Relaxed structures from a DFT study of SiH adsorbed on Mo(321)

They can include metastable forms and reference structures, such as a clean host or a free molecule. Learned potentials proposed many of the starting structures, and made any amorphous part.

A slab (HMo66Si), relaxed in rev-vdW-DF2 with the first 30 atoms held:
68
Lattice="9.9571 0 0 -1.9914 11.1768 0 0 0 25" pbc="T T F"
Mo 0 0 6
Mo 7.966 1.863 6
Mo 5.974 3.726 6
Mo 3.983 5.588 6
Mo 1.991 7.451 6
Mo 0 9.314 6
Mo 2.987 0.532 6.841
Mo 0.996 2.395 6.841
Mo 8.961 4.258 6.841
Mo 6.97 6.121 6.841
Mo 4.978 7.983 6.841
Mo 2.987 9.846 6.841
Mo 5.974 1.065 7.683
Mo 3.983 2.927 7.683
Mo 1.991 4.79 7.683
Mo 0 6.653 7.683
Mo 7.966 8.516 7.683
Mo 5.974 10.379 7.683
Mo 8.961 1.597 8.525
Mo 6.97 3.46 8.525
Mo 4.978 5.322 8.525
Mo 2.987 7.185 8.525
Mo 0.996 9.048 8.525
Mo -0.996 10.911 8.525
Mo 3.983 0.266 9.366
Mo 1.991 2.129 9.366
Mo 0 3.992 9.366
Mo 7.966 5.854 9.366
Mo 5.974 7.717 9.366
Mo 3.983 9.58 9.366
Mo 6.989 0.791 10.213
Mo 4.992 2.648 10.209
Mo 3.001 4.521 10.208
Mo 1.017 6.375 10.225
Mo -0.971 8.245 10.223
Mo 6.999 10.104 10.217
Mo 7.997 3.173 11.039
Mo 0.04 1.308 11.081
Mo 6.011 5.029 11.06
Mo 4.021 6.896 11.068
Mo 2.03 8.753 11.071
Mo 0.032 10.627 11.085
Mo 3.024 1.84 11.904
Mo 1.033 3.712 11.914
Mo -0.976 5.571 11.903
Mo 7.01 7.432 11.907
Mo 5.02 9.291 11.901
Mo 3.021 11.148 11.903
Mo 7.984 0.508 12.744
Mo 5.996 2.372 12.746
Mo 4.052 4.241 12.738
Mo 2.027 6.122 12.812
Mo 0.021 7.949 12.783
Mo 7.983 9.842 12.786
Mo 8.883 2.936 13.481
Mo 6.938 4.824 13.475
Mo 4.971 6.684 13.478
Mo 2.961 8.533 13.486
Mo 0.966 10.4 13.481
Mo 0.975 1.097 13.581
Mo 3.97 1.592 14.234
Mo 2.102 3.473 14.242
Mo 7.966 7.148 14.245
Mo 5.955 9.015 14.224
Mo 3.968 10.87 14.205
Mo -0.083 5.27 14.294
H 1.82 5.437 14.672
Si 0.162 2.776 15.584

A slab (HMo66Si), relaxed in rev-vdW-DF2 with the first 30 atoms held:
68
Lattice="9.9571 0 0 -1.9914 11.1768 0 0 0 25" pbc="T T F"
Mo 0 0 6
Mo 7.966 1.863 6
Mo 5.974 3.726 6
Mo 3.983 5.588 6
Mo 1.991 7.451 6
Mo 0 9.314 6
Mo 2.987 0.532 6.841
Mo 0.996 2.395 6.841
Mo 8.961 4.258 6.841
Mo 6.97 6.121 6.841
Mo 4.978 7.983 6.841
Mo 2.987 9.846 6.841
Mo 5.974 1.065 7.683
Mo 3.983 2.927 7.683
Mo 1.991 4.79 7.683
Mo 0 6.653 7.683
Mo 7.966 8.516 7.683
Mo 5.974 10.379 7.683
Mo 8.961 1.597 8.525
Mo 6.97 3.46 8.525
Mo 4.978 5.322 8.525
Mo 2.987 7.185 8.525
Mo 0.996 9.048 8.525
Mo -0.996 10.911 8.525
Mo 3.983 0.266 9.366
Mo 1.991 2.129 9.366
Mo 0 3.992 9.366
Mo 7.966 5.854 9.366
Mo 5.974 7.717 9.366
Mo 3.983 9.58 9.366
Mo 6.989 0.792 10.224
Mo 5 2.65 10.215
Mo 3.002 4.517 10.195
Mo 1.014 6.377 10.218
Mo -0.979 8.245 10.213
Mo 6.989 10.106 10.218
Mo 6.022 5.027 11.042
Mo 0.04 1.308 11.071
Mo 8.004 3.179 11.08
Mo 4.029 6.9 11.074
Mo 2.03 8.761 11.067
Mo 0.036 10.623 11.073
Mo 3.025 1.838 11.901
Mo 1.029 3.709 11.905
Mo -0.949 5.577 11.902
Mo 7.006 7.418 11.92
Mo 5.013 9.291 11.91
Mo 3.025 11.145 11.91
Mo 3.973 4.262 12.679
Mo 7.999 0.521 12.787
Mo 6.017 2.363 12.797
Mo 1.997 6.12 12.754
Mo 0.012 7.985 12.773
Mo 7.979 9.838 12.767
Mo 0.993 1.096 13.5
Mo 8.987 2.942 13.488
Mo 4.93 6.683 13.509
Mo 2.951 8.528 13.486
Mo 0.945 10.378 13.488
Mo 6.955 4.789 13.563
Mo 0.012 5.308 14.218
Mo 7.954 7.189 14.232
Mo 5.947 9.021 14.223
Mo 3.955 10.878 14.24
Mo 4 1.556 14.259
Mo 2.019 3.474 14.255
Si 5.021 3.778 14.913
H 6.495 4.42 15.383

A slab (HMo66Si), relaxed in rev-vdW-DF2 with the first 30 atoms held:
68
Lattice="9.9571 0 0 -1.9914 11.1768 0 0 0 25" pbc="T T F"
Mo 0 0 6
Mo 7.966 1.863 6
Mo 5.974 3.726 6
Mo 3.983 5.588 6
Mo 1.991 7.451 6
Mo 0 9.314 6
Mo 2.987 0.532 6.841
Mo 0.996 2.395 6.841
Mo 8.961 4.258 6.841
Mo 6.97 6.121 6.841
Mo 4.978 7.983 6.841
Mo 2.987 9.846 6.841
Mo 5.974 1.065 7.683
Mo 3.983 2.927 7.683
Mo 1.991 4.79 7.683
Mo 0 6.653 7.683
Mo 7.966 8.516 7.683
Mo 5.974 10.379 7.683
Mo 8.961 1.597 8.525
Mo 6.97 3.46 8.525
Mo 4.978 5.322 8.525
Mo 2.987 7.185 8.525
Mo 0.996 9.048 8.525
Mo -0.996 10.911 8.525
Mo 3.983 0.266 9.366
Mo 1.991 2.129 9.366
Mo 0 3.992 9.366
Mo 7.966 5.854 9.366
Mo 5.974 7.717 9.366
Mo 3.983 9.58 9.366
Mo 6.998 0.791 10.216
Mo 5.002 2.654 10.215
Mo 3.007 4.513 10.21
Mo 1.01 6.383 10.207
Mo -0.98 8.236 10.22
Mo 6.991 10.106 10.221
Mo 0.036 1.311 11.079
Mo 8.005 3.173 11.083
Mo 6.01 5.037 11.053
Mo 4.011 6.901 11.056
Mo 2.023 8.763 11.067
Mo 0.036 10.619 11.069
Mo 3.025 1.83 11.903
Mo 1.039 3.704 11.903
Mo -0.959 5.565 11.911
Mo 6.996 7.432 11.908
Mo 5.017 9.297 11.906
Mo 3.028 11.152 11.902
Mo 5.998 2.375 12.748
Mo 4 4.229 12.745
Mo 2.055 6.12 12.739
Mo 7.994 0.524 12.782
Mo 0.02 7.976 12.784
Mo 7.989 9.815 12.785
Mo 0.973 1.08 13.481
Mo 6.908 4.79 13.529
Mo 4.93 6.695 13.484
Mo 2.955 8.551 13.491
Mo 0.954 10.393 13.496
Mo 8.956 2.942 13.562
Mo 3.977 1.551 14.208
Mo 1.99 3.456 14.225
Mo 0.116 5.358 14.231
Mo 5.952 9.057 14.235
Mo 3.956 10.887 14.231
Mo 7.927 7.139 14.274
H 6.198 6.03 14.81
Si 8.244 4.517 15.609

A slab (HMo66Si), relaxed in rev-vdW-DF2 with the first 30 atoms held:
68
Lattice="9.9571 0 0 -1.9914 11.1768 0 0 0 25" pbc="T T F"
Mo 0 0 6
Mo 7.966 1.863 6
Mo 5.974 3.726 6
Mo 3.983 5.588 6
Mo 1.991 7.451 6
Mo 0 9.314 6
Mo 2.987 0.532 6.841
Mo 0.996 2.395 6.841
Mo 8.961 4.258 6.841
Mo 6.97 6.121 6.841
Mo 4.978 7.983 6.841
Mo 2.987 9.846 6.841
Mo 5.974 1.065 7.683
Mo 3.983 2.927 7.683
Mo 1.991 4.79 7.683
Mo 0 6.653 7.683
Mo 7.966 8.516 7.683
Mo 5.974 10.379 7.683
Mo 8.961 1.597 8.525
Mo 6.97 3.46 8.525
Mo 4.978 5.322 8.525
Mo 2.987 7.185 8.525
Mo 0.996 9.048 8.525
Mo -0.996 10.911 8.525
Mo 3.983 0.266 9.366
Mo 1.991 2.129 9.366
Mo 0 3.992 9.366
Mo 7.966 5.854 9.366
Mo 5.974 7.717 9.366
Mo 3.983 9.58 9.366
Mo 6.986 0.797 10.21
Mo 4.994 2.656 10.219
Mo 3.002 4.521 10.234
Mo 1.018 6.376 10.22
Mo -0.985 8.243 10.182
Mo 6.99 10.101 10.218
Mo 0.04 1.311 11.063
Mo 7.999 3.169 11.07
Mo 6.011 5.032 11.071
Mo 4.021 6.897 11.078
Mo 2.036 8.753 11.06
Mo 0.042 10.624 11.071
Mo 3.018 1.833 11.917
Mo 1.032 3.702 11.916
Mo -0.96 5.56 11.9
Mo 7.001 7.434 11.907
Mo 5.035 9.311 11.881
Mo 3.024 11.15 11.914
Mo -0.021 7.994 12.682
Mo 7.982 0.537 12.773
Mo 5.98 2.392 12.77
Mo 4.01 4.246 12.791
Mo 7.976 9.857 12.753
Mo 2.042 6.105 12.865
Mo 0.966 1.07 13.483
Mo 8.903 2.907 13.482
Mo 6.958 4.824 13.494
Mo 4.987 6.672 13.494
Mo 2.992 8.538 13.508
Mo 0.962 10.373 13.533
Mo 3.959 1.567 14.222
Mo 1.942 3.426 14.24
Mo -0.019 5.28 14.231
Mo 7.99 7.205 14.243
Mo 5.967 9.033 14.204
Mo 3.956 10.894 14.227
Si 1.047 7.616 14.927
H 1.083 7.822 16.42

A slab (HMo66Si), relaxed in rev-vdW-DF2 with the first 30 atoms held:
68
Lattice="9.9571 0 0 -1.9914 11.1768 0 0 0 25" pbc="T T F"
Mo 0 0 6
Mo 7.966 1.863 6
Mo 5.974 3.726 6
Mo 3.983 5.588 6
Mo 1.991 7.451 6
Mo 0 9.314 6
Mo 2.987 0.532 6.841
Mo 0.996 2.395 6.841
Mo 8.961 4.258 6.841
Mo 6.97 6.121 6.841
Mo 4.978 7.983 6.841
Mo 2.987 9.846 6.841
Mo 5.974 1.065 7.683
Mo 3.983 2.927 7.683
Mo 1.991 4.79 7.683
Mo 0 6.653 7.683
Mo 7.966 8.516 7.683
Mo 5.974 10.379 7.683
Mo 8.961 1.597 8.525
Mo 6.97 3.46 8.525
Mo 4.978 5.322 8.525
Mo 2.987 7.185 8.525
Mo 0.996 9.048 8.525
Mo -0.996 10.911 8.525
Mo 3.983 0.266 9.366
Mo 1.991 2.129 9.366
Mo 0 3.992 9.366
Mo 7.966 5.854 9.366
Mo 5.974 7.717 9.366
Mo 3.983 9.58 9.366
Mo 6.987 0.791 10.214
Mo 4.993 2.647 10.208
Mo 3.005 4.518 10.212
Mo 1.017 6.376 10.224
Mo -0.974 8.244 10.221
Mo 6.994 10.103 10.217
Mo 7.989 3.174 11.023
Mo 0.037 1.303 11.078
Mo 6.013 5.031 11.065
Mo 4.019 6.901 11.07
Mo 2.027 8.756 11.072
Mo 0.027 10.63 11.086
Mo 3.025 1.839 11.898
Mo 1.032 3.702 11.898
Mo -0.966 5.565 11.905
Mo 7.017 7.431 11.908
Mo 5.02 9.291 11.904
Mo 3.019 11.148 11.906
Mo 4.062 4.266 12.737
Mo 7.984 0.513 12.75
Mo 6.002 2.377 12.753
Mo 2.008 6.099 12.785
Mo 0.029 7.952 12.786
Mo 7.989 9.842 12.788
Mo 8.887 2.938 13.479
Mo 6.967 4.816 13.479
Mo 4.953 6.692 13.489
Mo 2.95 8.528 13.488
Mo 0.962 10.412 13.485
Mo 0.956 1.1 13.595
Mo 3.954 1.605 14.227
Mo 2.067 3.443 14.209
Mo 7.967 7.144 14.235
Mo 5.95 9.018 14.223
Mo 3.96 10.873 14.205
Mo -0.043 5.264 14.287
Si 0.158 2.8 15.643
H -0.253 2.465 17.052

A slab (HMo66Si), relaxed in rev-vdW-DF2 with the first 30 atoms held:
68
Lattice="9.9571 0 0 -1.9914 11.1768 0 0 0 25" pbc="T T F"
Mo 0 0 6
Mo 7.966 1.863 6
Mo 5.974 3.726 6
Mo 3.983 5.588 6
Mo 1.991 7.451 6
Mo 0 9.314 6
Mo 2.987 0.532 6.841
Mo 0.996 2.395 6.841
Mo 8.961 4.258 6.841
Mo 6.97 6.121 6.841
Mo 4.978 7.983 6.841
Mo 2.987 9.846 6.841
Mo 5.974 1.065 7.683
Mo 3.983 2.927 7.683
Mo 1.991 4.79 7.683
Mo 0 6.653 7.683
Mo 7.966 8.516 7.683
Mo 5.974 10.379 7.683
Mo 8.961 1.597 8.525
Mo 6.97 3.46 8.525
Mo 4.978 5.322 8.525
Mo 2.987 7.185 8.525
Mo 0.996 9.048 8.525
Mo -0.996 10.911 8.525
Mo 3.983 0.266 9.366
Mo 1.991 2.129 9.366
Mo 0 3.992 9.366
Mo 7.966 5.854 9.366
Mo 5.974 7.717 9.366
Mo 3.983 9.58 9.366
Mo 6.984 0.792 10.195
Mo 4.997 2.651 10.218
Mo 3.004 4.519 10.212
Mo 1.015 6.38 10.218
Mo -0.977 8.243 10.224
Mo 6.991 10.101 10.215
Mo 0.047 1.301 11.041
Mo 8.012 3.174 11.075
Mo 6.013 5.036 11.067
Mo 4.019 6.898 11.073
Mo 2.031 8.76 11.071
Mo 0.038 10.63 11.08
Mo 3.034 1.852 11.901
Mo 1.032 3.692 11.92
Mo -0.962 5.566 11.91
Mo 7.008 7.42 11.911
Mo 5.016 9.289 11.901
Mo 3.02 11.16 11.905
Mo 7.955 0.536 12.679
Mo 5.979 2.394 12.754
Mo 3.995 4.26 12.773
Mo 2.005 6.112 12.767
Mo 0.032 7.973 12.787
Mo 8.008 9.814 12.798
Mo 8.913 2.957 13.509
Mo 6.933 4.803 13.486
Mo 4.928 6.652 13.489
Mo 2.984 8.547 13.5
Mo 1.02 10.394 13.489
Mo 0.982 1.064 13.561
Mo 3.994 1.583 14.218
Mo 1.979 3.464 14.232
Mo -0.028 5.295 14.223
Mo 7.938 7.153 14.24
Mo 5.991 9.009 14.259
Mo 4.01 10.925 14.255
Si 9.005 0.056 14.914
H 0.527 0.692 15.383
